Relaxed point defects in AgAl5S8 (F-43m)

Each is one defect in a periodic cell, named by the atoms that it adds and removes. Nearby atoms may have rearranged, and its site needn't be the most stable one. Unless it was free, the lattice is the bulk crystal's, which may come from another functional.

One interstitial H atom (Ag4Al20HS32, charge +1), loosely relaxed in r2SCAN:
57
Lattice="0 10.121 0 -10.121 0 0 0 0 10.121" pbc="T T T"
Ag -10.062 0.062 0.045
S -6.325 1.112 1.114
S -9.01 3.79 1.115
S -1.156 6.258 1.194
S -3.863 8.963 1.194
Al -3.725 1.344 1.335
Al -1.336 3.773 1.311
Al -8.779 6.405 1.336
Al -6.343 8.786 1.317
S -1.377 1.4 1.404
S -3.681 3.679 1.406
S -6.445 6.443 1.41
S -8.718 8.755 1.407
Al -8.542 1.573 1.56
Al -2.521 7.6 2.553
H -6.961 3.274 3.388
S -3.672 1.408 3.667
S -1.336 3.674 3.671
S -8.72 6.457 3.669
S -6.445 8.783 3.676
S -9.001 1.123 3.785
Al -1.331 1.315 3.772
Al -3.64 3.751 3.754
Al -6.375 6.475 3.764
Al -8.803 8.796 3.776
S -3.85 6.27 3.905
S -1.194 8.93 3.89
S -6.106 4.039 4.052
Ag -5.032 0.025 5.072
Ag -10.105 5.094 5.068
S -1.154 1.197 6.251
S -3.84 3.904 6.274
S -6.221 6.289 6.285
S -8.927 8.97 6.253
Al -8.78 1.344 6.399
S -6.446 1.411 6.443
S -8.72 3.68 6.447
Al -3.693 6.43 6.422
Al -1.308 8.815 6.412
Al -6.366 3.769 6.477
S -1.35 6.48 6.477
S -3.643 8.773 6.475
Al -2.517 2.555 7.596
Al -7.568 7.61 7.602
S -8.711 1.41 8.745
Al -6.342 1.315 8.785
S -6.447 3.676 8.787
Al -8.807 3.778 8.789
Al -1.304 6.419 8.812
S -3.634 6.488 8.762
Al -3.703 8.818 8.81
S -1.337 8.785 8.779
S -1.194 3.892 8.926
S -6.23 8.931 8.927
S -3.863 1.197 8.96
S -8.927 6.26 8.965
Ag -5.027 5.1 10.113

One interstitial H atom (Ag4Al20HS32, charge -1), loosely relaxed in r2SCAN:
57
Lattice="0 10.121 0 -10.121 0 0 0 0 10.121" pbc="T T T"
Ag -10.089 0.034 0.02
S -6.191 1.029 1.171
S -9.096 3.932 1.17
S -1.195 6.287 1.197
S -3.837 8.929 1.197
Al -3.738 1.328 1.355
S -1.392 1.398 1.392
H -6.467 3.655 1.44
S -3.68 3.684 1.42
Al -1.352 3.754 1.351
Al -8.796 6.386 1.355
S -6.439 6.444 1.42
S -8.726 8.731 1.392
Al -6.37 8.771 1.35
Al -7.384 2.74 2.364
Al -2.499 7.624 2.55
S -3.639 1.405 3.697
Al -1.272 1.371 3.726
S -1.392 3.706 3.706
S -8.719 6.484 3.697
S -6.418 8.73 3.705
Al -8.752 8.852 3.725
S -8.867 1.257 3.844
Al -3.738 3.747 3.776
Al -6.377 6.384 3.776
S -3.841 6.282 3.911
S -1.147 8.976 3.89
S -6.191 3.932 4.076
Ag -5.046 0.038 5.064
Ag -10.084 5.078 5.064
S -1.148 1.21 6.245
S -8.913 8.976 6.245
S -3.838 3.905 6.295
S -6.218 6.286 6.296
Al -8.753 1.371 6.37
Al -3.695 6.429 6.404
S -1.353 6.481 6.45
S -3.642 8.771 6.45
Al -1.297 8.826 6.398
S -6.417 1.398 6.493
S -8.726 3.706 6.493
Al -6.371 3.753 6.455
Al -2.499 2.552 7.597
Al -7.571 7.625 7.597
S -8.721 1.403 8.737
S -3.636 6.488 8.738
S -1.354 8.769 8.741
Al -6.379 1.326 8.839
Al -8.799 3.745 8.839
S -6.442 3.683 8.783
Al -1.3 6.428 8.791
Al -3.695 8.823 8.791
S -3.842 1.193 8.94
S -1.196 3.905 8.936
S -8.931 6.282 8.939
S -6.218 8.929 8.936
Ag -5.007 5.115 10.108

One interstitial H atom (Ag8Al40HS64, atomic moments summing to 0.7 μB), relaxed in r2SCAN:
113
Lattice="-10.121 0 10.121 0 10.121 10.121 -10.121 10.121 0" pbc="T T T"
Ag -5.031 5.024 0.023
S -1.371 1.362 1.394
S -3.639 3.662 1.4
S -6.46 6.424 1.36
S -8.74 8.736 1.382
S -3.682 1.378 3.683
Al -3.711 3.72 3.734
S -1.375 3.664 3.694
Al -6.419 6.325 3.702
S -8.761 6.425 3.66
S -6.465 8.655 3.655
Al -8.817 8.768 3.73
Al -11.464 11.442 3.739
S -6.248 3.865 3.873
S -3.888 6.235 3.855
S -11.313 8.922 3.888
S -9.002 11.262 3.924
Ag -10.099 5.023 5.089
Ag -0.026 5.071 5.095
Ag -15.168 10.093 5.075
S -3.883 3.889 6.237
S -6.267 6.235 6.233
Al -3.784 6.452 6.337
S -3.777 8.836 6.343
S -8.94 8.928 6.255
S -11.314 11.295 6.259
S -6.437 1.378 6.44
Al -6.387 3.72 6.41
S -1.443 6.504 6.401
Al -11.446 8.771 6.409
Al -8.819 11.456 6.416
S -8.722 3.662 6.483
S -11.489 6.43 6.458
S -13.783 8.723 6.46
S -6.464 11.528 6.523
S -8.741 13.805 6.45
Al -7.608 7.578 7.604
Al -12.657 12.657 7.585
S -6.426 3.664 8.746
S -3.72 6.505 8.677
S -11.495 8.721 8.747
Al -3.785 8.845 8.727
S -1.447 8.779 8.674
Al -11.494 16.555 8.748
S -8.726 1.363 8.75
Al -8.764 3.703 8.849
S -13.784 6.431 8.752
Al -11.439 6.378 8.802
Al -13.833 8.771 8.796
Al -16.503 11.442 8.78
S -8.763 11.524 8.759
S -6.465 13.82 8.755
Al -8.808 13.868 8.785
S -16.354 8.921 8.929
S -6.266 8.949 8.947
S -13.982 11.294 8.928
S -3.888 11.327 8.946
Al -6.421 11.479 8.855
S -11.325 14.037 8.918
S -8.974 16.387 8.919
S -11.281 3.865 8.962
S -8.925 6.221 8.962
Ag -10.099 10.077 10.143
Ag -0.023 10.075 10.098
Ag -15.144 15.191 10.097
S -16.32 11.263 11.242
S -11.28 6.221 11.317
S -13.985 8.927 11.302
S -3.884 8.945 11.293
S -6.248 11.309 11.316
S -8.952 14.014 11.29
S -11.324 16.387 11.268
S -8.88 3.82 11.362
Al -16.512 8.768 11.424
Al -13.828 11.453 11.425
Al -11.459 13.867 11.434
Al -8.805 16.521 11.436
Al -11.394 3.703 11.477
Al -8.762 6.334 11.48
S -6.42 6.431 11.515
S -8.722 8.7 11.521
Al -6.387 8.77 11.461
Al -3.709 11.448 11.462
S -11.484 11.522 11.479
S -13.793 13.802 11.503
Al -12.637 7.577 12.634
Al -7.605 12.665 12.637
Al -12.658 17.719 12.645
Al -17.538 12.476 12.827
S -8.726 6.432 13.82
S -6.441 8.738 13.8
S -13.719 11.526 13.778
Al -11.388 11.478 13.822
S -11.489 13.819 13.777
Al -8.781 8.77 13.856
H -16.436 11.366 13.929
Al -13.83 13.879 13.852
Al -16.503 16.522 13.859
S -11.295 8.949 13.977
S -8.925 11.308 13.995
S -16.322 14.06 14.043
S -13.982 16.376 14.011
Ag -15.364 10.297 15.001
S -8.948 8.945 16.358
S -11.295 11.327 16.353
S -13.986 14.003 16.377
S -16.353 16.376 16.381
Al -11.514 8.845 16.457
Al -8.779 11.448 16.533
Al -16.514 13.881 16.534
Al -13.83 16.508 16.533
Al -12.638 12.668 17.725
Al -17.718 17.719 17.705
